Relaxed structures: R-3c Al2O3(0001) on P63/mmc AgCoO2(0001)

2 cells of Al2O3(0001) on 6 of AgCoO2(0001), with [1-210] along [1-100]; the film is strained by +4.0% and +4.0% in the plane and −1.7% along its normal. The learned potential PET-MAD placed the film on the substrate, for up to three pairs of terminations. DFT then relaxed up to 6 Å on each side of the interface, with the rest of the substrate held and the rest of the film rigid, and the same atoms of each slab alone.

The interface (24 Ag, 32 Al, 24 Co and 96 O atoms), relaxed in r2SCAN+rVV10:
176
Lattice="0 4.9414 0 -8.5588 0 0 0 0 56" pbc="T T F"
Ag -7.125 0.669 7.555
Ag -4.272 0.669 7.555
Ag -1.419 0.669 7.555
O -5.706 1.622 9.238
O -2.853 1.622 9.238
O 0 1.622 9.238
O -7.132 4.153 9.28
O -4.279 4.153 9.28
O -1.426 4.153 9.28
Co -5.707 0.002 10.234
Co -2.854 0.002 10.234
Co -0.002 0.002 10.234
Co -7.134 2.477 10.18
Co -4.281 2.477 10.18
Co -1.428 2.477 10.18
O -5.707 3.282 11.141
O -2.854 3.282 11.141
O -0.001 3.282 11.141
O -7.134 0.843 11.158
O -4.281 0.843 11.158
O -1.428 0.843 11.158
Ag -7.132 0.824 13.251
Ag -4.279 0.824 13.251
Ag -1.427 0.824 13.251
Ag -5.706 3.294 13.251
Ag -2.853 3.294 13.251
Ag 0 3.294 13.251
O -7.132 0.824 15.352
O -4.279 0.824 15.352
O -1.427 0.824 15.352
O -5.706 3.294 15.352
O -2.853 3.294 15.352
O 0 3.294 15.352
Co -5.706 0 16.311
Co -2.853 0 16.311
Co 0 0 16.311
Co -7.132 2.471 16.311
Co -4.279 2.471 16.311
Co -1.427 2.471 16.311
O -5.706 1.647 17.27
O -2.853 1.647 17.27
O 0 1.647 17.27
O -7.132 4.118 17.27
O -4.279 4.118 17.27
O -1.427 4.118 17.27
Ag -5.706 1.647 19.372
Ag -2.853 1.647 19.372
Ag 0 1.647 19.372
Ag -7.132 4.118 19.372
Ag -4.279 4.118 19.372
Ag -1.427 4.118 19.372
O -5.706 1.647 21.474
O -2.853 1.647 21.474
O 0 1.647 21.474
O -7.132 4.118 21.474
O -4.279 4.118 21.474
O -1.427 4.118 21.474
Co -5.706 0 22.432
Co -2.853 0 22.432
Co 0 0 22.432
Co -7.132 2.471 22.432
Co -4.279 2.471 22.432
Co -1.427 2.471 22.432
O -7.132 0.824 23.391
O -4.279 0.824 23.391
O -1.427 0.824 23.391
O -5.706 3.294 23.391
O -2.853 3.294 23.391
O 0 3.294 23.391
Ag -7.132 0.824 25.493
Ag -4.279 0.824 25.493
Ag -1.427 0.824 25.493
Ag -5.706 3.294 25.493
Ag -2.853 3.294 25.493
Ag 0 3.294 25.493
O -7.133 0.809 27.609
O -4.28 0.812 27.596
O -1.421 0.807 27.606
O -8.557 3.303 27.598
O -5.714 3.31 27.587
O -2.843 3.308 27.585
Co -7.127 2.474 28.539
Co -4.279 2.468 28.519
Co -1.429 2.472 28.535
Co -5.709 0.001 28.576
Co -8.557 4.921 28.587
Co -2.848 4.94 28.571
O -5.693 1.686 29.497
O -2.864 1.679 29.489
O 0.001 1.655 29.491
O -7.119 4.094 29.547
O -4.276 4.081 29.512
O -1.438 4.094 29.543
Ag -5.746 3.185 31.202
Ag -2.8 3.163 31.186
Ag -0.026 2.246 31.442
Al -4.242 2.186 33.086
Al -8.518 4.721 33.308
O -7.011 0.576 33.546
O -1.431 0.642 33.55
O -8.546 2.981 33.511
O -4.282 0.507 33.55
O -2.75 3.028 33.575
O -5.689 3.097 33.575
Al -7.07 2.209 34.406
Al -2.834 4.694 34.374
Al -1.419 2.203 34.704
Al -5.648 4.7 34.654
O -8.422 1.46 35.633
O -7.109 3.74 35.629
O -1.486 3.919 35.63
O -2.81 1.26 35.659
O -5.791 1.457 35.657
O -4.13 3.938 35.654
Al -4.246 2.22 36.462
Al -8.526 4.686 36.48
Al -7.095 2.218 36.989
Al -2.828 4.691 36.979
O -7.223 0.501 37.78
O -1.269 0.498 37.78
O -4.248 0.714 37.778
O -5.549 2.969 37.78
O -2.943 2.971 37.78
O -8.528 3.184 37.778
Al -1.394 2.219 38.579
Al -5.673 4.689 38.579
Al -4.247 2.219 39.101
Al -8.526 4.69 39.101
O -5.671 1.252 39.901
O -2.697 1.465 39.9
O -0.092 1.468 39.9
O -1.392 3.722 39.901
O -6.976 3.936 39.9
O -4.371 3.939 39.9
Al -7.099 2.218 40.699
Al -2.82 4.689 40.699
Al -1.393 2.219 41.222
Al -5.673 4.689 41.222
O -4.122 0.498 42.023
O -1.517 0.501 42.022
O -7.101 0.714 42.02
O -8.402 2.969 42.023
O -5.796 2.971 42.022
O -2.822 3.184 42.02
Al -4.247 2.219 42.821
Al -8.526 4.689 42.821
Al -7.099 2.219 43.343
Al -2.82 4.69 43.343
O -8.524 1.252 44.143
O -5.55 1.465 44.142
O -2.945 1.468 44.142
O -4.245 3.722 44.143
O -7.224 3.939 44.142
O -1.27 3.936 44.142
Al -1.393 2.218 44.956
Al -5.673 4.689 44.956
Al -4.247 2.219 45.429
Al -8.526 4.69 45.429
O -7.005 0.501 46.291
O -4.355 0.525 46.292
O -1.381 0.69 46.29
O -2.725 2.972 46.291
O -0.076 2.996 46.292
O -5.66 3.16 46.29
Al -7.099 2.219 47.285
Al -2.82 4.69 47.285
Al -1.394 2.219 47.568
Al -5.674 4.69 47.568
O -2.781 1.325 48.38
O -5.754 1.397 48.381
O -8.485 1.464 48.38
O -7.06 3.795 48.38
O -4.206 3.934 48.38
O -1.474 3.868 48.381
Al -4.246 2.218 48.489
Al -8.526 4.689 48.489

The strained slab of R-3c Al2O3(0001) alone (32 Al and 48 O atoms), relaxed in r2SCAN+rVV10:
80
Lattice="0 4.9414 0 -8.5588 0 0 0 0 28.8" pbc="T T F"
Al -4.243 2.208 6.94
Al -8.523 4.678 6.94
O -4.284 0.492 6.982
O -7.016 0.559 6.981
O -1.429 0.63 6.981
O -2.737 3.031 6.981
O -0.004 2.962 6.982
O -5.709 3.101 6.981
Al -7.096 2.207 7.782
Al -2.817 4.678 7.782
Al -1.391 2.208 8.062
Al -5.669 4.678 8.062
O -2.832 1.266 9.071
O -8.413 1.429 9.07
O -5.764 1.457 9.069
O -7.111 3.737 9.07
O -4.133 3.9 9.07
O -1.485 3.928 9.069
Al -4.243 2.208 9.939
Al -8.523 4.678 9.939
Al -7.096 2.208 10.396
Al -2.817 4.679 10.396
O -7.219 0.49 11.22
O -1.266 0.488 11.221
O -4.245 0.703 11.218
O -5.545 2.958 11.221
O -2.94 2.961 11.22
O -8.524 3.174 11.218
Al -1.39 2.208 12.019
Al -5.669 4.679 12.019
Al -4.243 2.209 12.541
Al -8.522 4.679 12.541
O -5.668 1.241 13.341
O -2.693 1.455 13.34
O -0.088 1.457 13.34
O -1.388 3.712 13.341
O -6.973 3.926 13.34
O -4.367 3.928 13.34
Al -7.096 2.208 14.14
Al -2.816 4.679 14.14
Al -1.389 2.208 14.663
Al -5.669 4.679 14.663
O -4.119 0.488 15.463
O -1.513 0.49 15.462
O -7.098 0.703 15.46
O -8.398 2.958 15.463
O -5.793 2.961 15.462
O -2.818 3.174 15.46
Al -4.243 2.208 16.261
Al -8.522 4.679 16.261
Al -7.096 2.209 16.783
Al -2.816 4.679 16.783
O -8.521 1.241 17.584
O -5.546 1.455 17.582
O -2.941 1.457 17.582
O -4.241 3.712 17.584
O -7.22 3.928 17.582
O -1.267 3.926 17.582
Al -1.389 2.207 18.396
Al -5.669 4.678 18.396
Al -4.243 2.208 18.87
Al -8.522 4.679 18.87
O -7.001 0.49 19.731
O -4.351 0.515 19.732
O -1.377 0.679 19.73
O -2.722 2.961 19.731
O -0.072 2.986 19.732
O -5.657 3.15 19.73
Al -7.095 2.209 20.725
Al -2.816 4.679 20.725
Al -1.39 2.209 21.008
Al -5.67 4.679 21.008
O -2.777 1.314 21.821
O -5.75 1.386 21.821
O -8.481 1.453 21.82
O -7.056 3.785 21.821
O -4.202 3.924 21.82
O -1.47 3.857 21.821
Al -4.242 2.207 21.929
Al -8.522 4.678 21.929
